Relaxed structures: In3Se4

In In3Se4, one In atom in 12 (3-fold site) was replaced by Mg, Ni or Pd. All runs used one cell of 28 atoms, in which the atoms and the lattice relaxed.

In3Se4 (R-3m), relaxed in r2SCAN+rVV10:
{"group": "R-3m", "cell": {"a": 3.992, "c": 38.34}, "sites": [["In", "3a", 0, 0, 0], ["In", "6c", 0, 0, 0.4263], ["Se", "6c", 0, 0, 0.127], ["Se", "6c", 0, 0, 0.2906]]}

Mg substituting for In (3-fold site) in In3Se4 (R-3m), 1 in 12, relaxed in r2SCAN+rVV10:
{"group": "R3m", "cell": {"a": 7.987, "c": 38.147}, "sites": [["In", "3a", 0, 0, 0.0731], ["In", "3a", 0, 0, 0.5002], ["In", "9b", 0.0008, 0.5004, 0.5004], ["In", "9b", 0.0011, 0.5005, 0.0737], ["In", "9b", 0.0056, 0.5028, 0.9289], ["Mg", "3a", 0, 0, 0.9243], ["Se", "3a", 0, 0, 0.2087], ["Se", "3a", 0, 0, 0.3728], ["Se", "3a", 0, 0, 0.6271], ["Se", "3a", 0, 0, 0.7906], ["Se", "9b", 0.0008, 0.5004, 0.3729], ["Se", "9b", 0.0014, 0.5007, 0.2086], ["Se", "9b", 0.0111, 0.5056, 0.6259], ["Se", "9b", 0.1671, 0.3342, 0.1239]]}

Mg substituting for In (3-fold site) in In3Se4 (R-3m), 1 in 12, relaxed in rVV10:
{"group": "R3m", "cell": {"a": 8.167, "c": 38.194}, "sites": [["In", "3a", 0, 0, 0.4995], ["In", "3a", 0, 0, 0.9285], ["In", "9b", 0.1672, 0.3344, 0.8328], ["In", "9b", 0.1672, 0.3345, 0.2618], ["In", "9b", 0.1693, 0.3385, 0.4026], ["Mg", "3a", 0, 0, 0.0736], ["Se", "3a", 0, 0, 0.2105], ["Se", "3a", 0, 0, 0.37], ["Se", "3a", 0, 0, 0.6301], ["Se", "3a", 0, 0, 0.7902], ["Se", "9b", 0.0005, 0.5002, 0.2103], ["Se", "9b", 0.0006, 0.5003, 0.7901], ["Se", "9b", 0.1668, 0.3335, 0.9633], ["Se", "9b", 0.1729, 0.3458, 0.7049]]}

Ni substituting for In (3-fold site) in In3Se4 (R-3m), 1 in 12, spin-polarized, relaxed in r2SCAN+rVV10:
{"group": "R3m", "cell": {"a": 7.938, "c": 37.881}, "sites": [["In", "3a", 0, 0, 0.4255], ["In", "3a", 0, 0, 0.9975], ["In", "9b", 0.1673, 0.3347, 0.7604], ["In", "9b", 0.1674, 0.3348, 0.3324], ["In", "9b", 0.1689, 0.3379, 0.9033], ["Ni", "3a", 0, 0, 0.5796], ["Se", "3a", 0, 0, 0.129], ["Se", "3a", 0, 0, 0.2912], ["Se", "3a", 0, 0, 0.7094], ["Se", "3a", 0, 0, 0.8709], ["Se", "9b", 0.0008, 0.5004, 0.7094], ["Se", "9b", 0.0019, 0.5009, 0.1277], ["Se", "9b", 0.0087, 0.5044, 0.2895], ["Se", "9b", 0.1835, 0.367, 0.2097]]}

Ni substituting for In (3-fold site) in In3Se4 (R-3m), 1 in 12, spin-polarized, relaxed in rVV10:
{"group": "R3m", "cell": {"a": 8.123, "c": 37.808}, "sites": [["In", "3a", 0, 0, 0.0735], ["In", "3a", 0, 0, 0.5043], ["In", "9b", 0.0015, 0.5008, 0.5008], ["In", "9b", 0.0016, 0.5008, 0.0702], ["In", "9b", 0.0043, 0.5022, 0.9323], ["Ni", "3a", 0, 0, 0.921], ["Se", "3a", 0, 0, 0.2096], ["Se", "3a", 0, 0, 0.3672], ["Se", "3a", 0, 0, 0.6323], ["Se", "3a", 0, 0, 0.7894], ["Se", "9b", 0.039, 0.5195, 0.6259], ["Se", "9b", 0.1668, 0.3336, 0.1228], ["Se", "9b", 0.1688, 0.3377, 0.7025], ["Se", "9b", 0.176, 0.352, 0.5463]]}

Pd substituting for In (3-fold site) in In3Se4 (R-3m), 1 in 12, relaxed in r2SCAN+rVV10:
{"group": "R3m", "cell": {"a": 7.948, "c": 37.883}, "sites": [["In", "3a", 0, 0, 0.0741], ["In", "3a", 0, 0, 0.5023], ["In", "9b", 0.0003, 0.5001, 0.5008], ["In", "9b", 0.001, 0.5005, 0.073], ["In", "9b", 0.0022, 0.5011, 0.9293], ["Pd", "3a", 0, 0, 0.9177], ["Se", "3a", 0, 0, 0.2094], ["Se", "3a", 0, 0, 0.371], ["Se", "3a", 0, 0, 0.6294], ["Se", "3a", 0, 0, 0.7907], ["Se", "9b", 0.0297, 0.5148, 0.6243], ["Se", "9b", 0.1668, 0.3335, 0.1238], ["Se", "9b", 0.1674, 0.3348, 0.7056], ["Se", "9b", 0.1719, 0.3438, 0.5451]]}

Pd substituting for In (3-fold site) in In3Se4 (R-3m), 1 in 12, relaxed in rVV10:
{"group": "R3m", "cell": {"a": 8.141, "c": 37.905}, "sites": [["In", "3a", 0, 0, 0.0724], ["In", "3a", 0, 0, 0.5024], ["In", "9b", 0, 0.5, 0.5004], ["In", "9b", 0.0012, 0.5006, 0.0707], ["In", "9b", 0.0019, 0.5009, 0.9311], ["Pd", "3a", 0, 0, 0.9201], ["Se", "3a", 0, 0, 0.2104], ["Se", "3a", 0, 0, 0.3675], ["Se", "3a", 0, 0, 0.632], ["Se", "3a", 0, 0, 0.7895], ["Se", "9b", 0.0303, 0.5152, 0.6272], ["Se", "9b", 0.167, 0.3339, 0.1227], ["Se", "9b", 0.168, 0.336, 0.7027], ["Se", "9b", 0.1745, 0.3489, 0.5471]]}
